Relaxed structures from a DFT study of the bcc Mo(110) / 7.2 Cl atoms per nm² / hcp Ru(0001) junction

They can include metastable forms and reference structures, such as a clean host or a free molecule. Learned potentials proposed many of the starting structures, and made any amorphous part.

The stack (Cl7Mo71Ru78), relaxed in r2SCAN under constraints:
156
Lattice="8.1493 0 0 1.434 11.8575 0 0 0 36" pbc="T T F"
Mo 1.506 0.423 6.5
Mo 4.519 1.27 6.5
Mo 7.532 2.117 6.5
Mo 2.396 2.964 6.5
Mo 5.409 3.811 6.5
Mo 8.422 4.658 6.5
Mo 3.285 5.505 6.5
Mo 6.298 6.352 6.5
Mo 1.162 7.199 6.5
Mo 4.175 8.046 6.5
Mo 7.187 8.893 6.5
Mo 2.051 9.74 6.5
Mo 5.064 10.587 6.5
Mo 8.077 11.434 6.5
Mo 0 0 8.745
Mo 3.013 0.847 8.745
Mo 6.026 1.694 8.745
Mo 0.889 2.541 8.745
Mo 3.902 3.388 8.745
Mo 6.915 4.235 8.745
Mo 1.779 5.082 8.745
Mo 4.792 5.929 8.745
Mo 7.805 6.776 8.745
Mo 2.668 7.623 8.745
Mo 5.681 8.47 8.745
Mo 8.694 9.317 8.745
Mo 3.558 10.164 8.745
Mo 6.57 11.011 8.745
Mo 7.506 2.148 10.944
Mo 1.493 0.411 10.996
Mo 4.5 1.277 10.978
Mo 2.382 2.969 10.977
Mo 5.397 3.815 10.981
Mo 8.42 4.661 10.999
Mo 3.29 5.512 10.997
Mo 6.309 6.349 10.997
Mo 1.182 7.182 10.993
Mo 4.198 8.048 11.036
Mo 7.207 8.877 10.992
Mo 2.054 9.716 11.027
Mo 5.082 10.572 10.996
Mo 8.082 11.436 10.983
Mo 8.104 0.122 13.103
Mo 6.528 11.028 13.139
Mo 2.998 0.885 13.172
Mo 5.994 1.69 13.195
Mo 0.86 2.531 13.245
Mo 3.881 3.393 13.213
Mo 6.909 4.24 13.226
Mo 1.78 5.033 13.24
Mo 7.828 6.787 13.249
Mo 5.747 8.398 13.249
Mo 8.764 9.277 13.2
Mo 4.796 5.895 13.25
Mo 2.706 7.564 13.3
Mo 3.6 10.137 13.278
Cl 1.837 10.596 14.948
Cl 5.437 10.016 15.151
Mo 4.542 1.333 15.341
Mo 7.379 2.171 15.433
Mo 2.276 2.84 15.44
Mo 5.366 3.767 15.504
Mo 8.406 4.649 15.493
Mo 3.282 5.416 15.517
Mo 6.282 6.33 15.492
Mo 1.262 7.032 15.459
Mo 4.193 7.916 15.517
Cl 2.407 0.526 16.504
Cl 6.393 0.206 16.645
Cl 8.144 8.873 16.582
Cl 3.096 9.368 17.351
Ru 0.435 2.423 17.744
Mo 1.699 4.635 17.833
Ru 5.671 6.925 17.85
Mo 5.825 2.22 17.934
Mo 6.979 4.571 17.86
Ru 4.336 4.688 17.913
Mo 8.322 6.938 17.94
Mo 3.01 7.066 17.939
Mo 3.216 2.255 17.981
Cl 5.856 10.254 18.261
Ru 1.646 1.458 20.02
Ru 7.15 1.462 20.026
Ru 3.012 3.867 20.023
Ru 8.452 3.86 19.977
Ru 1.663 6.222 20.014
Ru 4.38 6.226 20.026
Ru 7.096 6.229 20.041
Ru 5.794 8.614 20.043
Ru 3.043 8.665 20.033
Ru 4.394 1.467 20.076
Ru 5.737 3.861 20.062
Ru 8.521 8.629 20.054
Ru 1.712 10.988 20.115
Ru 4.448 10.998 20.133
Ru 7.176 10.976 20.134
Ru 3.011 2.288 22.147
Ru 7.113 4.655 22.146
Ru 3.05 7.052 22.121
Ru 0.312 2.299 22.159
Ru 5.753 2.286 22.154
Ru 1.657 4.657 22.153
Ru 4.373 4.673 22.183
Ru 5.747 7.043 22.156
Ru 8.473 7.05 22.151
Ru 1.707 9.4 22.159
Ru 4.428 9.392 22.151
Ru 7.146 9.386 22.151
Ru 3.07 11.773 22.156
Ru 5.796 11.769 22.173
Ru 8.532 11.775 22.156
Ru 1.662 1.497 24.279
Ru 4.376 1.499 24.275
Ru 7.094 1.5 24.282
Ru 3.027 3.87 24.289
Ru 5.745 3.872 24.29
Ru 8.461 3.87 24.291
Ru 1.687 6.237 24.284
Ru 4.401 6.243 24.286
Ru 7.116 6.236 24.283
Ru 3.059 8.606 24.289
Ru 5.775 8.599 24.293
Ru 8.498 8.607 24.293
Ru 1.718 10.976 24.292
Ru 4.432 10.983 24.287
Ru 7.158 10.983 24.285
Ru 0.301 2.287 26.4
Ru 3.017 2.287 26.4
Ru 5.733 2.287 26.4
Ru 1.674 4.659 26.4
Ru 4.39 4.659 26.4
Ru 7.107 4.659 26.4
Ru 3.047 7.031 26.4
Ru 5.764 7.031 26.4
Ru 8.48 7.031 26.4
Ru 1.704 9.402 26.4
Ru 4.421 9.402 26.4
Ru 7.137 9.402 26.4
Ru 3.078 11.774 26.4
Ru 5.794 11.774 26.4
Ru 8.51 11.774 26.4
Ru 1.656 1.494 28.521
Ru 4.372 1.494 28.521
Ru 7.089 1.494 28.521
Ru 3.029 3.866 28.521
Ru 5.746 3.866 28.521
Ru 8.462 3.866 28.521
Ru 1.686 6.237 28.521
Ru 4.403 6.237 28.521
Ru 7.119 6.237 28.521
Ru 3.06 8.609 28.521
Ru 5.776 8.609 28.521
Ru 8.493 8.609 28.521
Ru 1.717 10.98 28.521
Ru 4.433 10.98 28.521
Ru 7.15 10.98 28.521

The stack (Cl7Mo71Ru78), relaxed in r2SCAN under constraints:
156
Lattice="8.1493 0 0 1.434 11.8575 0 0 0 36" pbc="T T F"
Mo 1.506 0.423 6.5
Mo 4.519 1.27 6.5
Mo 7.532 2.117 6.5
Mo 2.396 2.964 6.5
Mo 5.409 3.811 6.5
Mo 8.422 4.658 6.5
Mo 3.285 5.505 6.5
Mo 6.298 6.352 6.5
Mo 1.162 7.199 6.5
Mo 4.175 8.046 6.5
Mo 7.187 8.893 6.5
Mo 2.051 9.74 6.5
Mo 5.064 10.587 6.5
Mo 8.077 11.434 6.5
Mo 0 0 8.745
Mo 3.013 0.847 8.745
Mo 6.026 1.694 8.745
Mo 0.889 2.541 8.745
Mo 3.902 3.388 8.745
Mo 6.915 4.235 8.745
Mo 1.779 5.082 8.745
Mo 4.792 5.929 8.745
Mo 7.805 6.776 8.745
Mo 2.668 7.623 8.745
Mo 5.681 8.47 8.745
Mo 8.694 9.317 8.745
Mo 3.558 10.164 8.745
Mo 6.57 11.011 8.745
Mo 7.507 2.147 10.944
Mo 1.493 0.41 10.996
Mo 4.501 1.275 10.977
Mo 2.382 2.968 10.975
Mo 5.397 3.816 10.981
Mo 8.42 4.661 10.998
Mo 3.289 5.512 10.996
Mo 6.308 6.351 10.997
Mo 1.181 7.182 10.992
Mo 4.197 8.048 11.036
Mo 7.207 8.878 10.993
Mo 2.054 9.715 11.028
Mo 5.083 10.57 10.996
Mo 8.083 11.435 10.985
Mo 8.107 0.118 13.108
Mo 6.529 11.026 13.141
Mo 3 0.883 13.17
Mo 5.996 1.688 13.195
Mo 0.859 2.53 13.24
Mo 3.881 3.39 13.209
Mo 6.907 4.242 13.224
Mo 1.777 5.032 13.236
Mo 7.824 6.788 13.247
Mo 8.764 9.277 13.203
Mo 4.793 5.895 13.251
Mo 2.703 7.563 13.297
Mo 5.745 8.399 13.252
Mo 3.601 10.136 13.278
Cl 1.852 10.597 14.959
Cl 5.429 10.02 15.16
Mo 4.548 1.334 15.338
Mo 7.384 2.175 15.427
Mo 2.264 2.837 15.432
Mo 5.364 3.764 15.503
Mo 8.401 4.654 15.487
Mo 3.276 5.406 15.508
Mo 6.262 6.335 15.495
Mo 1.269 7.036 15.457
Mo 4.198 7.921 15.52
Cl 2.427 0.541 16.517
Cl 8.147 8.88 16.569
Cl 6.401 0.226 16.654
Cl 3.073 9.413 17.451
Ru 0.439 2.455 17.742
Mo 1.713 4.662 17.813
Mo 5.839 2.257 17.93
Mo 6.995 4.611 17.861
Ru 4.362 4.74 17.909
Ru 5.698 6.977 17.857
Mo 8.346 6.962 17.943
Mo 3.03 7.078 17.914
Mo 3.229 2.309 17.962
Cl 5.876 10.287 18.254
Ru 1.666 1.506 20.013
Ru 7.167 1.508 20.022
Ru 3.033 3.911 20.013
Ru 8.473 3.905 19.972
Ru 1.686 6.267 20.007
Ru 4.4 6.275 20.019
Ru 7.117 6.273 20.043
Ru 3.062 8.724 20.006
Ru 5.816 8.661 20.042
Ru 4.411 1.513 20.069
Ru 5.756 3.904 20.057
Ru 8.532 8.674 20.052
Ru 1.726 11.037 20.107
Ru 4.472 11.048 20.127
Ru 7.194 11.017 20.129
Ru 3.029 2.333 22.14
Ru 5.77 2.33 22.149
Ru 1.676 4.702 22.146
Ru 7.132 4.698 22.142
Ru 3.068 7.096 22.115
Ru 8.495 7.094 22.145
Ru 1.727 9.444 22.146
Ru 4.443 9.435 22.139
Ru 7.165 9.43 22.148
Ru 3.089 11.819 22.148
Ru 8.55 11.82 22.149
Ru 0.33 2.344 22.152
Ru 4.391 4.718 22.177
Ru 5.764 7.087 22.153
Ru 5.814 11.814 22.166
Ru 1.68 1.542 24.273
Ru 4.394 1.544 24.27
Ru 7.112 1.545 24.277
Ru 3.045 3.915 24.283
Ru 5.763 3.917 24.285
Ru 8.48 3.915 24.285
Ru 1.705 6.283 24.278
Ru 4.418 6.288 24.281
Ru 7.134 6.28 24.278
Ru 5.793 8.646 24.287
Ru 3.076 8.652 24.282
Ru 8.516 8.653 24.287
Ru 1.736 11.021 24.285
Ru 4.45 11.028 24.28
Ru 7.176 11.028 24.28
Ru 0.318 2.334 26.394
Ru 3.035 2.334 26.394
Ru 5.751 2.334 26.394
Ru 1.692 4.705 26.394
Ru 4.408 4.705 26.394
Ru 7.125 4.705 26.394
Ru 3.065 7.077 26.394
Ru 5.782 7.077 26.394
Ru 8.498 7.077 26.394
Ru 1.722 9.448 26.394
Ru 4.438 9.448 26.394
Ru 7.155 9.448 26.394
Ru 3.095 11.82 26.394
Ru 5.812 11.82 26.394
Ru 8.528 11.82 26.394
Ru 1.674 1.54 28.515
Ru 4.39 1.54 28.515
Ru 7.107 1.54 28.515
Ru 3.047 3.912 28.515
Ru 5.764 3.912 28.515
Ru 8.48 3.912 28.515
Ru 1.704 6.283 28.515
Ru 4.421 6.283 28.515
Ru 7.137 6.283 28.515
Ru 3.078 8.655 28.515
Ru 5.794 8.655 28.515
Ru 8.51 8.655 28.515
Ru 1.734 11.026 28.515
Ru 4.451 11.026 28.515
Ru 7.167 11.026 28.515

The stack (Cl7Mo75Ru75), relaxed in r2SCAN under constraints:
157
Lattice="8.1493 0 0 1.434 11.8575 0 0 0 36" pbc="T T F"
Mo 1.506 0.423 6.5
Mo 4.519 1.27 6.5
Mo 7.532 2.117 6.5
Mo 2.396 2.964 6.5
Mo 5.409 3.811 6.5
Mo 8.422 4.658 6.5
Mo 3.285 5.505 6.5
Mo 6.298 6.352 6.5
Mo 1.162 7.199 6.5
Mo 4.175 8.046 6.5
Mo 7.187 8.893 6.5
Mo 2.051 9.74 6.5
Mo 5.064 10.587 6.5
Mo 8.077 11.434 6.5
Mo 0 0 8.745
Mo 3.013 0.847 8.745
Mo 6.026 1.694 8.745
Mo 0.889 2.541 8.745
Mo 3.902 3.388 8.745
Mo 6.915 4.235 8.745
Mo 1.779 5.082 8.745
Mo 4.792 5.929 8.745
Mo 7.805 6.776 8.745
Mo 2.668 7.623 8.745
Mo 5.681 8.47 8.745
Mo 8.694 9.317 8.745
Mo 3.558 10.164 8.745
Mo 6.57 11.011 8.745
Mo 1.491 0.427 10.988
Mo 4.511 1.301 10.954
Mo 7.534 2.113 11.005
Mo 2.392 2.96 10.991
Mo 5.415 3.808 10.986
Mo 8.424 4.655 10.99
Mo 3.29 5.505 10.992
Mo 6.3 6.34 10.991
Mo 1.171 7.186 10.969
Mo 4.18 8.038 10.983
Mo 7.209 8.888 10.994
Mo 2.067 9.737 11.004
Mo 5.059 10.594 11.013
Mo 8.066 11.437 11.004
Mo 6.517 11.133 13.115
Mo 5.983 1.717 13.24
Mo 3.901 3.414 13.24
Mo 1.79 5.044 13.224
Mo 4.809 5.906 13.21
Mo 7.84 6.722 13.234
Mo 2.679 7.611 13.235
Mo 5.729 8.412 13.195
Mo 8.684 9.236 13.176
Mo 3.563 10.163 13.219
Mo 9.541 11.852 13.249
Mo 2.998 0.882 13.253
Mo 0.873 2.549 13.253
Mo 6.924 4.22 13.266
Cl 6.945 9.641 14.917
Mo 1.654 0.598 15.449
Mo 6.345 6.322 15.435
Mo 1.233 7.115 15.388
Mo 4.202 7.832 15.424
Mo 4.503 1.368 15.458
Mo 7.511 2.115 15.535
Mo 2.4 2.984 15.514
Mo 5.419 3.827 15.52
Mo 8.438 4.703 15.529
Mo 3.294 5.515 15.511
Cl 3.82 10.154 15.666
Cl 9.059 11.558 15.685
Cl 9.041 8.919 17.005
Cl 6.422 11.462 17.251
Cl 5.804 8.427 17.626
Mo 4.99 6.046 17.746
Mo 2.973 0.975 17.823
Mo 0.752 2.516 17.802
Mo 3.895 3.451 17.789
Mo 6.956 4.278 17.789
Mo 1.761 4.997 17.811
Mo 7.889 6.956 17.814
Mo 5.849 1.84 17.881
Mo 2.562 7.403 17.971
Cl 2.901 10.762 18.265
Ru 5.514 4.049 19.968
Ru 8.322 4.087 20.013
Ru 6.848 6.367 20.029
Ru 1.541 1.677 20.094
Ru 4.167 1.695 20.072
Ru 6.982 1.683 20.056
Ru 2.843 4.045 20.101
Ru 1.427 6.45 20.065
Ru 4.168 6.452 20.072
Ru 2.866 8.843 20.126
Ru 5.604 8.816 20.115
Ru 8.28 8.83 20.098
Ru 6.979 11.202 20.12
Ru 1.512 11.191 20.18
Ru 4.242 11.233 20.175
Ru 1.448 0.133 22.225
Ru 4.192 0.137 22.197
Ru 6.861 0.145 22.175
Ru 2.832 2.507 22.22
Ru 5.57 2.509 22.178
Ru 8.266 2.523 22.21
Ru 1.466 4.884 22.222
Ru 4.197 4.88 22.172
Ru 6.911 4.858 22.175
Ru 5.552 7.249 22.172
Ru 2.826 7.263 22.183
Ru 8.253 7.253 22.17
Ru 1.499 9.6 22.193
Ru 4.244 9.601 22.223
Ru 6.938 9.616 22.156
Ru 1.464 1.715 24.316
Ru 4.192 1.716 24.307
Ru 6.903 1.716 24.322
Ru 2.839 4.088 24.321
Ru 5.554 4.085 24.3
Ru 8.262 4.086 24.32
Ru 6.912 6.445 24.303
Ru 1.483 6.457 24.316
Ru 4.203 6.451 24.307
Ru 2.864 8.825 24.324
Ru 5.59 8.818 24.328
Ru 8.289 8.821 24.318
Ru 1.512 11.197 24.317
Ru 4.243 11.195 24.312
Ru 6.959 11.193 24.327
Ru 1.447 0.133 26.432
Ru 4.164 0.133 26.432
Ru 6.88 0.133 26.432
Ru 2.821 2.504 26.432
Ru 5.537 2.504 26.432
Ru 8.254 2.504 26.432
Ru 1.478 4.876 26.432
Ru 4.194 4.876 26.432
Ru 6.911 4.876 26.432
Ru 2.851 7.247 26.432
Ru 5.568 7.247 26.432
Ru 8.284 7.247 26.432
Ru 1.508 9.619 26.432
Ru 4.224 9.619 26.432
Ru 6.941 9.619 26.432
Ru 1.46 1.711 28.554
Ru 4.176 1.711 28.554
Ru 6.893 1.711 28.554
Ru 2.833 4.082 28.554
Ru 5.55 4.082 28.554
Ru 8.266 4.082 28.554
Ru 1.49 6.454 28.554
Ru 4.207 6.454 28.554
Ru 6.923 6.454 28.554
Ru 2.864 8.825 28.554
Ru 5.58 8.825 28.554
Ru 8.296 8.825 28.554
Ru 1.52 11.197 28.554
Ru 4.237 11.197 28.554
Ru 6.953 11.197 28.554

The stack (Cl7Mo74Ru76), relaxed in r2SCAN under constraints:
157
Lattice="8.1493 0 0 1.434 11.8575 0 0 0 36" pbc="T T F"
Mo 1.506 0.423 6.5
Mo 4.519 1.27 6.5
Mo 7.532 2.117 6.5
Mo 2.396 2.964 6.5
Mo 5.409 3.811 6.5
Mo 8.422 4.658 6.5
Mo 3.285 5.505 6.5
Mo 6.298 6.352 6.5
Mo 1.162 7.199 6.5
Mo 4.175 8.046 6.5
Mo 7.187 8.893 6.5
Mo 2.051 9.74 6.5
Mo 5.064 10.587 6.5
Mo 8.077 11.434 6.5
Mo 0 0 8.745
Mo 3.013 0.847 8.745
Mo 6.026 1.694 8.745
Mo 0.889 2.541 8.745
Mo 3.902 3.388 8.745
Mo 6.915 4.235 8.745
Mo 1.779 5.082 8.745
Mo 4.792 5.929 8.745
Mo 7.805 6.776 8.745
Mo 2.668 7.623 8.745
Mo 5.681 8.47 8.745
Mo 8.694 9.317 8.745
Mo 3.558 10.164 8.745
Mo 6.57 11.011 8.745
Mo 1.49 0.428 10.985
Mo 4.513 1.302 10.953
Mo 7.535 2.112 11.004
Mo 2.392 2.963 10.989
Mo 5.416 3.809 10.984
Mo 8.425 4.654 10.99
Mo 3.29 5.505 10.993
Mo 6.301 6.34 10.992
Mo 1.173 7.185 10.971
Mo 4.181 8.037 10.985
Mo 7.209 8.887 10.994
Mo 2.067 9.736 11.003
Mo 5.059 10.594 11.013
Mo 8.066 11.437 11.005
Mo 6.517 11.131 13.114
Mo 2.993 0.884 13.242
Mo 5.983 1.72 13.238
Mo 3.9 3.415 13.241
Mo 1.792 5.042 13.233
Mo 4.812 5.902 13.213
Mo 7.844 6.722 13.231
Mo 2.684 7.612 13.238
Mo 5.73 8.414 13.196
Mo 8.683 9.234 13.179
Mo 3.562 10.168 13.221
Mo 9.537 11.845 13.249
Mo 0.872 2.55 13.252
Mo 6.924 4.219 13.268
Cl 6.951 9.643 14.92
Mo 1.671 0.589 15.405
Mo 4.509 1.362 15.431
Mo 6.354 6.324 15.425
Mo 1.239 7.118 15.389
Mo 4.21 7.837 15.421
Mo 7.505 2.109 15.542
Mo 2.402 2.978 15.528
Mo 5.415 3.821 15.534
Mo 8.44 4.701 15.533
Mo 3.3 5.517 15.517
Cl 3.838 10.158 15.677
Cl 9.066 11.558 15.688
Cl 9.064 8.93 17.003
Cl 6.378 11.496 17.243
Cl 5.83 8.466 17.635
Mo 5.026 6.083 17.745
Ru 2.946 1.055 17.794
Mo 0.74 2.512 17.807
Mo 3.902 3.469 17.803
Mo 6.948 4.285 17.783
Mo 1.76 5.001 17.807
Mo 7.891 6.971 17.792
Mo 5.8 1.822 17.882
Mo 2.587 7.418 17.963
Cl 2.913 10.804 18.27
Ru 7.018 1.756 20.035
Ru 5.54 4.125 19.965
Ru 8.355 4.149 20.001
Ru 6.88 6.436 20.026
Ru 1.46 6.516 20.048
Ru 1.595 1.752 20.075
Ru 4.215 1.76 20.102
Ru 2.884 4.126 20.092
Ru 4.206 6.528 20.063
Ru 2.9 8.936 20.094
Ru 5.642 8.886 20.104
Ru 8.311 8.895 20.085
Ru 7.011 11.283 20.109
Ru 1.545 11.263 20.165
Ru 4.293 11.317 20.16
Ru 6.977 9.688 22.145
Ru 1.484 0.211 22.203
Ru 4.228 0.206 22.191
Ru 6.899 0.221 22.16
Ru 2.865 2.587 22.213
Ru 5.608 2.584 22.165
Ru 8.3 2.597 22.188
Ru 6.947 4.929 22.168
Ru 1.497 4.954 22.209
Ru 4.23 4.963 22.171
Ru 2.86 7.335 22.17
Ru 5.586 7.326 22.166
Ru 8.291 7.328 22.161
Ru 1.531 9.673 22.171
Ru 4.277 9.677 22.198
Ru 1.498 1.789 24.303
Ru 4.227 1.79 24.298
Ru 6.94 1.79 24.311
Ru 2.872 4.164 24.313
Ru 5.588 4.158 24.289
Ru 8.297 4.158 24.311
Ru 1.517 6.532 24.303
Ru 4.236 6.529 24.298
Ru 6.948 6.519 24.291
Ru 2.9 8.901 24.308
Ru 5.623 8.894 24.316
Ru 8.325 8.895 24.307
Ru 1.547 11.27 24.303
Ru 4.276 11.267 24.3
Ru 6.995 11.267 24.313
Ru 1.482 0.207 26.42
Ru 4.199 0.207 26.42
Ru 6.915 0.207 26.42
Ru 2.855 2.579 26.42
Ru 5.572 2.579 26.42
Ru 8.288 2.579 26.42
Ru 1.512 4.95 26.42
Ru 4.229 4.95 26.42
Ru 6.945 4.95 26.42
Ru 2.886 7.322 26.42
Ru 5.602 7.322 26.42
Ru 8.319 7.322 26.42
Ru 1.543 9.693 26.42
Ru 4.259 9.693 26.42
Ru 6.976 9.693 26.42
Ru 1.495 1.785 28.541
Ru 4.211 1.785 28.541
Ru 6.927 1.785 28.541
Ru 2.868 4.157 28.541
Ru 5.584 4.157 28.541
Ru 8.301 4.157 28.541
Ru 1.525 6.528 28.541
Ru 4.241 6.528 28.541
Ru 6.958 6.528 28.541
Ru 2.898 8.9 28.541
Ru 5.615 8.9 28.541
Ru 8.331 8.9 28.541
Ru 1.555 11.271 28.541
Ru 4.272 11.271 28.541
Ru 6.988 11.271 28.541

The stack (Cl7Mo74Ru75), relaxed in r2SCAN under constraints:
156
Lattice="8.1493 0 0 1.434 11.8575 0 0 0 36" pbc="T T F"
Mo 1.506 0.423 6.5
Mo 4.519 1.27 6.5
Mo 7.532 2.117 6.5
Mo 2.396 2.964 6.5
Mo 5.409 3.811 6.5
Mo 8.422 4.658 6.5
Mo 3.285 5.505 6.5
Mo 6.298 6.352 6.5
Mo 1.162 7.199 6.5
Mo 4.175 8.046 6.5
Mo 7.187 8.893 6.5
Mo 2.051 9.74 6.5
Mo 5.064 10.587 6.5
Mo 8.077 11.434 6.5
Mo 0 0 8.745
Mo 3.013 0.847 8.745
Mo 6.026 1.694 8.745
Mo 0.889 2.541 8.745
Mo 3.902 3.388 8.745
Mo 6.915 4.235 8.745
Mo 1.779 5.082 8.745
Mo 4.792 5.929 8.745
Mo 7.805 6.776 8.745
Mo 2.668 7.623 8.745
Mo 5.681 8.47 8.745
Mo 8.694 9.317 8.745
Mo 3.558 10.164 8.745
Mo 6.57 11.011 8.745
Mo 1.491 0.449 10.957
Mo 4.509 1.301 10.953
Mo 7.536 2.112 11.003
Mo 2.396 2.956 10.998
Mo 5.416 3.815 11.001
Mo 8.435 4.65 11.001
Mo 3.294 5.5 11.004
Mo 6.306 6.343 11.004
Mo 1.171 7.174 10.988
Mo 4.182 8.025 10.99
Mo 7.206 8.873 11.01
Mo 2.056 9.737 10.99
Mo 5.063 10.585 11.007
Mo 8.068 11.436 10.995
Mo 3.498 10.258 13.098
Mo 6.519 11.128 13.103
Mo 6.003 1.695 13.226
Mo 1.816 5.035 13.241
Mo 2.697 7.602 13.239
Mo 8.658 9.243 13.152
Mo 2.999 0.851 13.278
Mo 0.896 2.533 13.272
Mo 3.918 3.386 13.252
Mo 6.945 4.196 13.258
Mo 4.82 5.884 13.274
Mo 7.832 6.715 13.261
Mo 5.652 8.377 13.268
Mo 9.559 11.838 13.256
Cl 6.961 9.647 14.895
Cl 3.857 8.899 15.024
Mo 6.38 6.277 15.446
Mo 1.246 7.086 15.385
Mo 1.71 0.479 15.509
Mo 4.548 1.311 15.454
Mo 7.55 2.076 15.525
Mo 2.44 2.921 15.511
Mo 5.447 3.799 15.505
Mo 8.435 4.688 15.528
Mo 3.308 5.504 15.527
Cl 9.093 11.516 15.655
Cl 9.078 8.884 17.008
Cl 5.877 8.083 17.193
Cl 6.601 11.318 17.378
Cl 3.438 10.585 17.593
Mo 3.107 0.892 17.748
Mo 4.921 5.904 17.73
Mo 5.897 1.809 17.848
Mo 0.798 2.445 17.777
Mo 3.925 3.405 17.775
Mo 6.976 4.215 17.771
Mo 1.773 4.921 17.796
Mo 7.977 6.892 17.879
Mo 2.549 7.333 17.989
Ru 5.527 3.881 19.943
Ru 1.542 1.479 20.019
Ru 4.166 1.544 20.032
Ru 6.989 1.507 20.028
Ru 8.317 3.929 19.991
Ru 6.846 6.209 20.008
Ru 4.187 11.019 20.035
Ru 6.962 11.014 20.041
Ru 2.827 3.869 20.065
Ru 1.429 6.287 20.053
Ru 4.151 6.281 20.065
Ru 5.58 8.621 20.078
Ru 2.872 8.672 20.112
Ru 8.283 8.687 20.06
Ru 1.492 10.997 20.107
Ru 5.565 2.324 22.137
Ru 4.188 4.688 22.144
Ru 6.904 4.677 22.141
Ru 5.546 7.077 22.131
Ru 8.242 7.081 22.141
Ru 6.924 9.437 22.1
Ru 2.872 11.795 22.144
Ru 5.587 11.804 22.113
Ru 8.298 11.811 22.105
Ru 2.821 2.321 22.166
Ru 8.266 2.34 22.162
Ru 1.462 4.705 22.188
Ru 2.821 7.093 22.165
Ru 1.497 9.432 22.162
Ru 4.242 9.432 22.169
Ru 1.457 1.524 24.263
Ru 4.185 1.526 24.253
Ru 6.894 1.528 24.27
Ru 2.831 3.902 24.279
Ru 5.549 3.9 24.258
Ru 8.258 3.903 24.277
Ru 1.473 6.274 24.275
Ru 4.199 6.268 24.269
Ru 6.904 6.265 24.261
Ru 2.859 8.649 24.283
Ru 5.58 8.642 24.286
Ru 8.28 8.644 24.273
Ru 1.508 11.022 24.269
Ru 4.233 11.019 24.26
Ru 6.948 11.019 24.267
Ru 2.813 2.322 26.386
Ru 5.53 2.322 26.386
Ru 8.246 2.322 26.386
Ru 1.47 4.693 26.386
Ru 4.187 4.693 26.386
Ru 6.903 4.693 26.386
Ru 2.844 7.065 26.386
Ru 5.56 7.065 26.386
Ru 8.277 7.065 26.386
Ru 1.501 9.436 26.386
Ru 4.217 9.436 26.386
Ru 6.934 9.436 26.386
Ru 2.874 11.808 26.386
Ru 5.59 11.808 26.386
Ru 8.307 11.808 26.386
Ru 1.452 1.528 28.507
Ru 4.169 1.528 28.507
Ru 6.885 1.528 28.507
Ru 2.826 3.9 28.507
Ru 5.542 3.9 28.507
Ru 8.259 3.9 28.507
Ru 1.483 6.271 28.507
Ru 4.199 6.271 28.507
Ru 6.916 6.271 28.507
Ru 2.856 8.643 28.507
Ru 5.573 8.643 28.507
Ru 8.289 8.643 28.507
Ru 1.513 11.014 28.507
Ru 4.23 11.014 28.507
Ru 6.946 11.014 28.507
